Relaxed surfaces of Hf6C (P-3m1)

Miller indices refer to the conventional cell with roughly a = 3.2 Å, c = 15.4 Å. A slab's termination, or an adsorbate's site, needn't be the most stable one. Unless it was free, the lattice is the bulk crystal's, which may come from another functional.

A (0001) slab (1 C and 6 Hf atoms), relaxed in r2SCAN with the first 2 atoms held:
7
Lattice="3.2302 0 0 -1.6151 2.7975 0 0 0 27.7056" pbc="T T F"
Hf 1.615 0.932 12.505
Hf 0 1.865 14.971
Hf 1.615 0.932 7.557
Hf 0 1.865 9.907
Hf 1.615 0.932 17.601
C 0 0 18.929
Hf 0 1.865 20.15

A (01-13) slab (5 C and 30 Hf atoms), relaxed in r2SCAN:
35
Lattice="3.2302 0 0 -1.6151 17.5061 0 0 0 25.3301" pbc="T T F"
Hf 0 4.373 7.646
Hf 0 16.002 7.606
Hf 1.615 10.085 7.702
C -1.615 17.503 7.67
Hf 1.615 1.597 7.953
Hf 0 7.529 8.121
Hf 1.615 13.21 8.144
Hf 1.615 5.67 9.951
Hf 0 11.395 9.994
Hf 1.615 17.238 9.997
C 1.615 1.35 10.184
Hf 0 2.906 10.387
Hf 0 14.53 10.39
Hf 1.615 8.745 10.454
Hf 1.615 1.106 12.445
Hf 0 7.033 12.442
Hf 1.615 12.766 12.426
C 0 2.682 12.665
Hf 1.615 4.258 12.885
Hf 0 10.104 12.904
Hf 1.615 15.837 12.889
Hf 0 2.458 14.943
Hf 1.615 8.341 14.94
Hf 0 14.125 14.877
C 1.615 4.014 15.146
Hf 0 5.633 15.333
Hf 1.615 11.475 15.336
Hf 0 17.2 15.379
Hf 0 9.661 17.186
Hf 1.615 15.341 17.209
Hf 1.615 3.767 17.377
Hf 0 12.786 17.628
Hf 0 0.992 17.684
C 0 5.367 17.66
Hf 1.615 6.868 17.724

A (01-16) slab (6 C and 36 Hf atoms), relaxed in r2SCAN:
42
Lattice="3.2302 0 0 0 22.7543 0 0 0 25.0904" pbc="T T F"
Hf 1.615 20.157 7.517
C 0 18.613 7.659
Hf 1.615 5.432 7.794
Hf 1.615 12.698 7.757
Hf 1.615 17.117 8.072
Hf 1.615 2.198 8.194
Hf 1.615 9.484 8.285
Hf 0 22.296 9.364
Hf 0 14.577 9.473
Hf 0 7.202 9.6
C 1.615 20.724 9.607
Hf 0 4.103 9.952
Hf 0 11.476 9.981
Hf 0 19.1 9.972
Hf 1.615 16.686 11.215
Hf 1.615 1.565 11.28
Hf 1.615 9.226 11.431
C 0 0.011 11.557
Hf 1.615 13.59 11.877
Hf 1.615 21.178 11.858
Hf 1.615 6.13 12.007
Hf 0 18.688 13.084
Hf 0 3.639 13.233
Hf 0 11.228 13.214
C 1.615 2.052 13.533
Hf 0 15.592 13.66
Hf 0 0.498 13.811
Hf 0 8.132 13.875
Hf 1.615 5.717 15.118
Hf 1.615 13.342 15.109
Hf 1.615 20.715 15.138
C 0 4.094 15.483
Hf 1.615 17.616 15.49
Hf 1.615 10.241 15.618
Hf 1.615 2.522 15.726
Hf 0 15.334 16.805
Hf 0 22.62 16.896
Hf 0 7.701 17.018
Hf 0 12.12 17.334
Hf 0 19.385 17.296
C 1.615 6.204 17.431
Hf 0 4.661 17.573

A (01-12) slab (8 C and 48 Hf atoms), relaxed in r2SCAN:
56
Lattice="3.2302 0 0 0 32.7007 0 0 0 25.5221" pbc="T T F"
Hf 0 9.01 7.693
Hf 1.615 6.498 7.756
Hf 1.615 31.196 8.447
Hf 1.615 14.864 8.476
Hf 0 28.397 8.526
Hf 0 12.036 8.608
C 0 32.675 8.73
C 0 16.333 8.759
Hf 1.615 1.501 9.237
Hf 1.615 17.882 9.262
Hf 0 20.658 9.323
Hf 0 4.407 9.403
Hf 1.615 9.973 10.162
Hf 0 23.691 10.204
Hf 1.615 26.389 10.183
Hf 0 7.32 10.259
Hf 1.615 13.002 11.027
Hf 0 15.744 11.021
Hf 1.615 29.343 10.977
Hf 0 32.098 10.998
C 1.615 0.962 11.421
C 1.615 17.309 11.43
Hf 1.615 21.611 11.765
Hf 0 2.476 11.867
Hf 1.615 5.284 11.925
Hf 0 18.819 11.864
Hf 1.615 24.58 12.695
Hf 0 27.277 12.722
Hf 1.615 8.295 12.8
Hf 0 10.992 12.828
Hf 0 30.289 13.597
Hf 1.615 0.396 13.655
Hf 1.615 16.753 13.658
Hf 0 13.962 13.757
C 0 1.91 14.101
C 0 18.263 14.092
Hf 1.615 3.474 14.524
Hf 0 6.229 14.545
Hf 1.615 19.829 14.501
Hf 0 22.57 14.496
Hf 0 9.183 15.339
Hf 1.615 11.881 15.318
Hf 1.615 28.252 15.263
Hf 0 25.6 15.36
Hf 1.615 31.165 16.119
Hf 1.615 14.915 16.199
Hf 0 1.37 16.285
Hf 0 17.691 16.26
C 1.615 2.897 16.792
C 1.615 19.24 16.763
Hf 1.615 23.536 16.914
Hf 1.615 7.175 16.996
Hf 0 20.708 17.046
Hf 0 4.377 17.075
Hf 1.615 26.562 17.829
Hf 0 29.074 17.766
